Relaxed structures: Pm-3m CoAl(110) on P4/mbm Nb3Si2(110)

6 cells of CoAl(110) on 2 of Nb3Si2(110), with [1-12] along [001]; the film is strained by +1.4% and −2.6% in the plane and +0.3% along its normal. The learned potential PET-MAD placed the film on the substrate, for up to three pairs of terminations. DFT then relaxed up to 6 Å on each side of the interface, with the rest of the substrate held and the rest of the film rigid, and the same atoms of each slab alone.

The interface (36 Al, 36 Co, 36 Nb and 24 Si atoms), relaxed in r2SCAN+rVV10:
132
Lattice="6.9948 0 0 0 9.5031 0 0 0 38.4" pbc="T T F"
Si 3.496 5.939 6.845
Si 6.994 5.939 6.845
Si 0 8.319 6.845
Si 3.498 8.319 6.845
Nb 1.749 0.672 7.239
Nb 5.246 0.672 7.239
Nb 1.748 4.081 7.237
Nb 5.245 4.081 7.237
Si 0 2.375 8.058
Si 3.497 2.375 8.058
Nb 1.749 7.127 8.551
Nb 5.246 7.127 8.551
Nb 0 0.001 9.32
Nb 3.497 0.001 9.32
Nb 3.495 4.751 9.319
Nb 6.993 4.751 9.319
Nb 1.748 2.379 10.099
Nb 5.246 2.379 10.099
Si 3.497 7.128 10.485
Si 6.994 7.128 10.485
Si 0 1.167 11.689
Si 3.497 1.167 11.689
Si 0 3.585 11.689
Si 3.497 3.585 11.689
Nb 1.749 5.495 11.689
Nb 5.246 5.495 11.689
Nb 1.749 8.759 11.689
Nb 5.246 8.759 11.689
Si 0 7.127 12.898
Si 3.497 7.127 12.898
Nb 1.749 2.376 13.321
Nb 5.246 2.376 13.321
Nb 0 0 14.065
Nb 3.497 0 14.065
Nb 0 4.752 14.065
Nb 3.497 4.752 14.065
Nb 1.749 7.128 14.808
Nb 5.246 7.127 14.791
Si -0.001 2.374 15.233
Si 3.498 2.377 15.233
Nb 5.263 0.722 16.364
Nb 1.745 0.759 16.403
Nb 1.753 3.993 16.403
Nb 5.229 4.03 16.364
Si 0.04 5.889 16.485
Si 3.445 5.905 16.468
Si 0.052 8.351 16.468
Si 3.458 8.366 16.485
Si 3.558 2.306 17.617
Si 6.935 2.446 17.617
Nb 5.246 7.127 17.807
Nb 1.749 7.127 18.104
Nb 0.028 0.124 18.906
Nb 3.469 4.628 18.906
Nb 0.049 4.769 19.03
Nb 3.45 9.487 19.029
Nb 1.749 2.376 19.327
Nb 5.247 2.376 19.532
Si 3.943 6.909 19.899
Si 6.549 7.347 19.9
Al 5.208 0.032 21.452
Co 2.916 0.875 21.527
Co 0.579 3.879 21.526
Al 5.282 4.722 21.452
Al 0.507 1.512 21.584
Al 2.988 3.241 21.584
Co 3.014 5.619 21.56
Co 0.481 8.638 21.561
Al 0.666 6.207 21.66
Al 2.829 8.05 21.659
Co 5.245 7.128 21.767
Co 5.245 2.377 21.86
Al 1.728 0.016 23.579
Co 6.392 0.784 23.638
Co 1.747 2.377 23.611
Co 4.097 3.97 23.638
Al 1.767 4.738 23.579
Co 6.412 5.533 23.627
Al 4.065 6.327 23.642
Co 1.747 7.128 23.617
Al 6.425 7.93 23.642
Co 4.078 8.723 23.627
Al 4.029 1.566 23.65
Al 6.461 3.188 23.65
Al 5.243 0 25.625
Co 2.903 0.79 25.626
Al 0.583 1.583 25.613
Co 5.245 2.377 25.621
Al 2.912 3.171 25.613
Co 0.592 3.964 25.626
Al 5.247 4.753 25.625
Co 2.907 5.547 25.622
Al 0.583 6.333 25.613
Co 5.245 7.128 25.626
Al 2.912 7.924 25.613
Co 0.587 8.71 25.622
Al 1.747 0.001 27.624
Co 6.411 0.793 27.613
Al 4.079 1.585 27.624
Co 1.748 2.377 27.613
Al 6.41 3.169 27.624
Co 4.079 3.961 27.613
Al 1.747 4.752 27.624
Co 6.411 5.545 27.613
Al 4.079 6.336 27.624
Co 1.748 7.129 27.613
Al 6.41 7.92 27.624
Co 4.079 8.713 27.613
Al 5.245 0.002 29.619
Co 2.914 0.794 29.574
Al 0.582 1.585 29.619
Co 5.246 2.377 29.574
Al 2.914 3.169 29.619
Co 0.582 3.961 29.574
Al 5.245 4.753 29.619
Co 2.914 5.545 29.574
Al 0.582 6.337 29.619
Co 5.246 7.129 29.574
Al 2.914 7.921 29.619
Co 0.582 8.713 29.574
Co 6.412 0.794 31.513
Co 1.749 2.378 31.513
Co 4.08 3.962 31.513
Co 6.412 5.546 31.513
Co 1.749 7.13 31.513
Co 4.08 8.714 31.513
Al 1.748 0.005 31.68
Al 4.08 1.589 31.68
Al 6.411 3.173 31.68
Al 1.748 4.756 31.68
Al 4.08 6.34 31.68
Al 6.411 7.924 31.68

The strained slab of Pm-3m CoAl(110) alone (36 Al and 36 Co atoms), relaxed in r2SCAN+rVV10:
72
Lattice="6.9948 0 0 0 9.5031 0 0 0 24" pbc="T T F"
Al 5.245 0.001 6.881
Al 0.582 1.585 6.881
Al 2.914 3.169 6.881
Al 5.245 4.753 6.881
Al 0.582 6.337 6.881
Al 2.914 7.921 6.881
Co 2.914 0.793 7.088
Co 5.245 2.377 7.088
Co 0.582 3.961 7.088
Co 2.914 5.545 7.088
Co 5.245 7.129 7.088
Co 0.582 8.713 7.088
Al 1.748 0.001 8.988
Co 6.411 0.793 9.012
Al 4.08 1.585 8.988
Co 1.748 2.377 9.012
Al 6.411 3.169 8.988
Co 4.079 3.961 9.012
Al 1.748 4.753 8.988
Co 6.411 5.545 9.012
Al 4.08 6.337 8.988
Co 1.748 7.129 9.012
Al 6.411 7.921 8.988
Co 4.079 8.713 9.012
Al 5.245 0.001 10.987
Co 2.914 0.793 10.998
Al 0.582 1.585 10.987
Co 5.245 2.377 10.998
Al 2.914 3.169 10.987
Co 0.582 3.961 10.998
Al 5.245 4.753 10.987
Co 2.914 5.545 10.998
Al 0.582 6.337 10.987
Co 5.245 7.129 10.998
Al 2.914 7.921 10.987
Co 0.582 8.713 10.998
Al 1.747 0.001 12.998
Co 6.411 0.793 12.988
Al 4.079 1.585 12.998
Co 1.748 2.377 12.988
Al 6.411 3.169 12.998
Co 4.08 3.961 12.988
Al 1.747 4.753 12.998
Co 6.411 5.545 12.988
Al 4.079 6.336 12.998
Co 1.748 7.129 12.988
Al 6.411 7.92 12.998
Co 4.08 8.713 12.988
Co 2.914 0.794 14.949
Co 5.246 2.378 14.949
Co 0.583 3.962 14.949
Co 2.914 5.545 14.949
Co 5.246 7.129 14.949
Co 0.583 8.713 14.949
Al 5.246 0.002 14.993
Al 0.583 1.586 14.993
Al 2.914 3.17 14.993
Al 5.246 4.753 14.993
Al 0.583 6.337 14.993
Al 2.914 7.921 14.993
Co 6.412 0.794 16.887
Co 1.749 2.378 16.887
Co 4.081 3.962 16.887
Co 6.412 5.546 16.887
Co 1.749 7.13 16.887
Co 4.081 8.714 16.887
Al 1.748 0.005 17.054
Al 4.08 1.589 17.054
Al 6.412 3.173 17.054
Al 1.748 4.757 17.054
Al 4.08 6.34 17.054
Al 6.412 7.924 17.054

The interface (36 Al, 36 Co, 36 Nb and 24 Si atoms), relaxed in r2SCAN+rVV10:
132
Lattice="6.9948 0 0 0 9.5031 0 0 0 38.4" pbc="T T F"
Si 3.488 7.126 6.649
Si 6.985 7.126 6.649
Nb 1.752 2.376 7.236
Nb 5.249 2.376 7.236
Nb 3.495 0.04 7.736
Nb 6.993 0.04 7.736
Nb 0.003 4.71 7.739
Nb 3.5 4.71 7.739
Nb 1.748 7.131 8.6
Nb 5.245 7.131 8.6
Si 0.002 2.374 8.989
Si 3.499 2.374 8.989
Si 0.001 5.907 10.124
Si 3.498 5.907 10.124
Si 0 8.349 10.126
Si 3.497 8.349 10.126
Nb 1.749 0.753 10.183
Nb 5.247 0.753 10.183
Nb 1.751 4.001 10.184
Nb 5.249 4.001 10.184
Si 0 2.376 11.357
Si 3.497 2.376 11.357
Nb 1.748 7.128 11.784
Nb 5.246 7.128 11.784
Nb 0 0 12.507
Nb 3.497 0 12.507
Nb 0 4.752 12.507
Nb 3.497 4.752 12.507
Nb 1.749 2.376 13.251
Nb 5.246 2.376 13.251
Si 0 7.127 13.674
Si 3.497 7.127 13.674
Si 0 1.167 14.883
Si 3.497 1.167 14.883
Si 0 3.585 14.883
Si 3.497 3.585 14.883
Nb 1.749 5.495 14.883
Nb 5.246 5.495 14.883
Nb 1.749 8.759 14.883
Nb 5.246 8.759 14.883
Si 3.491 7.126 16.088
Si 6.994 7.123 16.094
Nb 1.749 2.392 16.494
Nb 5.248 2.361 16.485
Nb 6.989 4.735 17.246
Nb 3.495 4.745 17.261
Nb 0.011 9.498 17.267
Nb 3.488 9.498 17.279
Nb 1.745 7.096 17.98
Nb 5.225 7.129 17.97
Si 0.005 2.372 18.457
Si 3.497 2.368 18.45
Nb 5.231 0.712 19.413
Nb 1.743 0.755 19.436
Nb 5.219 3.999 19.373
Nb 1.806 3.998 19.503
Si 0.006 5.867 19.658
Si 3.53 5.936 19.683
Si 0.02 8.255 19.709
Si 3.417 8.372 19.73
Al 3.79 2.523 21.42
Co 1.566 8.179 21.582
Co 3.785 0.142 21.7
Co 6.166 1.847 21.677
Co 3.862 4.93 21.713
Co 6.288 6.607 21.694
Co 1.517 3.32 21.84
Al 6.265 4.203 21.822
Al 1.57 5.731 21.766
Al 6.135 8.991 21.847
Al 3.914 7.279 21.905
Al 1.483 1.011 21.99
Al 4.987 1.018 23.713
Co 5.004 3.37 23.741
Al 2.709 4.144 23.748
Al 5.056 5.737 23.744
Al 0.379 7.335 23.716
Co 0.317 0.204 23.829
Co 2.707 1.782 23.805
Al 0.327 2.581 23.801
Co 0.388 4.952 23.796
Co 2.69 6.526 23.777
Co 5.029 8.129 23.795
Al 2.679 8.903 23.761
Co 3.858 0.199 25.764
Al 1.529 0.994 25.781
Co 6.175 1.781 25.767
Al 3.861 2.578 25.772
Co 1.528 3.369 25.77
Al 6.18 4.158 25.764
Co 3.856 4.952 25.756
Al 1.525 5.742 25.776
Co 6.19 6.536 25.754
Al 3.856 7.325 25.774
Co 1.518 8.117 25.753
Al 6.177 8.908 25.789
Co 0.357 0.199 27.761
Al 5.02 0.99 27.772
Co 2.689 1.783 27.761
Al 0.357 2.574 27.772
Co 5.021 3.367 27.761
Al 2.688 4.158 27.772
Co 0.357 4.95 27.761
Al 5.02 5.742 27.772
Co 2.689 6.534 27.761
Al 0.357 7.326 27.772
Co 5.021 8.118 27.761
Al 2.688 8.909 27.772
Co 3.855 0.199 29.722
Co 6.187 1.783 29.722
Co 1.524 3.367 29.722
Co 3.855 4.951 29.722
Co 6.187 6.535 29.722
Co 1.524 8.119 29.722
Al 1.523 0.991 29.767
Al 3.855 2.575 29.767
Al 6.187 4.159 29.767
Al 1.523 5.743 29.767
Al 3.855 7.327 29.767
Al 6.187 8.91 29.767
Co 0.358 0.2 31.661
Co 2.69 1.784 31.661
Co 5.022 3.368 31.661
Co 0.358 4.952 31.661
Co 2.69 6.535 31.661
Co 5.022 8.119 31.661
Al 5.021 0.994 31.828
Al 0.358 2.578 31.828
Al 2.689 4.162 31.828
Al 5.021 5.746 31.828
Al 0.358 7.33 31.828
Al 2.689 8.914 31.828

The interface (36 Al, 36 Co, 36 Nb and 24 Si atoms), relaxed in r2SCAN+rVV10:
132
Lattice="6.9948 0 0 0 9.5031 0 0 0 40.32" pbc="T T F"
Si 0 6.14 7.346
Si 3.497 6.14 7.346
Nb 1.75 4.236 7.56
Nb 5.247 4.236 7.56
Si 0 2.38 8.318
Si 3.498 2.38 8.318
Nb 1.749 7.166 8.993
Nb 5.247 7.166 8.993
Nb 0.002 0.028 9.566
Nb 3.5 0.028 9.566
Nb 3.496 4.78 9.669
Nb 6.993 4.78 9.669
Nb 1.749 2.35 10.348
Nb 5.247 2.35 10.348
Si -0.001 7.174 10.813
Si 3.497 7.174 10.813
Si 0.001 1.168 11.951
Si 3.498 1.168 11.951
Si 0 3.56 11.981
Si 3.498 3.56 11.981
Nb 1.75 5.499 12.024
Nb 5.247 5.499 12.024
Nb 1.75 8.775 12.022
Nb 5.248 8.775 12.022
Si 0 7.127 13.182
Si 3.497 7.127 13.182
Nb 1.749 2.376 13.604
Nb 5.246 2.376 13.604
Nb 0 0 14.348
Nb 3.497 0 14.348
Nb 0 4.752 14.348
Nb 3.497 4.752 14.348
Nb 1.749 7.127 15.092
Nb 5.246 7.127 15.092
Si 0 2.376 15.515
Si 3.497 2.376 15.515
Nb 1.748 0.725 16.658
Nb 5.244 0.726 16.654
Nb 1.744 3.998 16.703
Nb 5.246 4.002 16.703
Si 3.496 5.941 16.721
Si 0.002 5.957 16.71
Si 0.002 8.346 16.797
Si 3.495 8.334 16.768
Si 0 2.278 17.896
Si 3.48 2.28 17.883
Nb 1.759 7.161 18.419
Nb 5.245 7.167 18.388
Nb 0.014 4.694 18.957
Nb 3.491 4.687 18.984
Nb 3.459 9.408 19.217
Nb 6.989 9.427 19.285
Nb 5.216 2.145 19.677
Nb 1.728 2.183 19.701
Si 3.555 7.154 20.531
Si 6.981 7.195 20.554
Nb 5.253 5.237 20.939
Nb 1.738 5.231 21.11
Si 3.513 3.23 21.182
Si 6.948 3.291 21.156
Co 6.521 8.438 22.749
Al 4.172 9.266 22.689
Al 6.551 1.315 22.78
Al 1.84 7.703 22.831
Co 1.882 0.563 22.91
Co 4.1 6.858 22.886
Co 4.236 2.166 22.99
Al 1.808 2.929 23.028
Al 6.543 6.117 23.088
Co 6.507 3.783 23.197
Al 4.133 4.534 23.242
Co 1.848 5.333 23.357
Co 5.346 0.552 24.9
Al 3.005 1.332 24.923
Al 5.34 7.713 24.885
Co 3.015 8.488 24.925
Al 0.676 9.265 24.861
Co 0.665 2.126 25.004
Al 5.332 2.909 25.039
Co 0.688 6.911 25.035
Co 2.996 3.711 25.106
Al 0.654 4.498 25.139
Co 5.356 5.329 25.102
Al 3.068 6.159 25.093
Co 1.842 0.554 26.966
Al 6.502 1.332 26.976
Co 4.17 2.129 27.001
Al 1.834 2.911 27.023
Co 6.494 3.716 27.044
Al 4.178 4.518 27.038
Co 1.851 5.317 27.035
Al 6.516 6.126 27.027
Co 4.196 6.915 27.013
Al 1.851 7.71 26.989
Co 6.507 8.488 26.961
Al 4.179 9.273 26.951
Co 5.343 0.56 28.997
Al 3.011 1.352 29.007
Co 0.68 2.144 28.997
Al 5.342 2.936 29.007
Co 3.011 3.728 28.997
Al 0.679 4.519 29.007
Co 5.343 5.312 28.997
Al 3.011 6.103 29.007
Co 0.68 6.896 28.997
Al 5.342 7.687 29.007
Co 3.011 8.479 28.997
Al 0.679 9.271 29.007
Co 1.846 0.561 30.958
Al 6.509 1.352 31.003
Co 4.178 2.144 30.958
Al 1.846 2.936 31.003
Co 6.509 3.728 30.958
Al 4.178 4.52 31.003
Co 1.846 5.312 30.958
Al 6.509 6.104 31.003
Co 4.178 6.896 30.958
Al 1.846 7.688 31.003
Co 6.509 8.48 30.958
Al 4.178 9.272 31.003
Co 5.344 0.561 32.896
Co 0.681 2.145 32.896
Co 3.012 3.729 32.896
Co 5.344 5.313 32.896
Co 0.681 6.897 32.896
Co 3.012 8.481 32.896
Al 3.012 1.356 33.063
Al 5.343 2.939 33.063
Al 0.68 4.523 33.063
Al 3.012 6.107 33.063
Al 5.343 7.691 33.063
Al 0.68 9.275 33.063
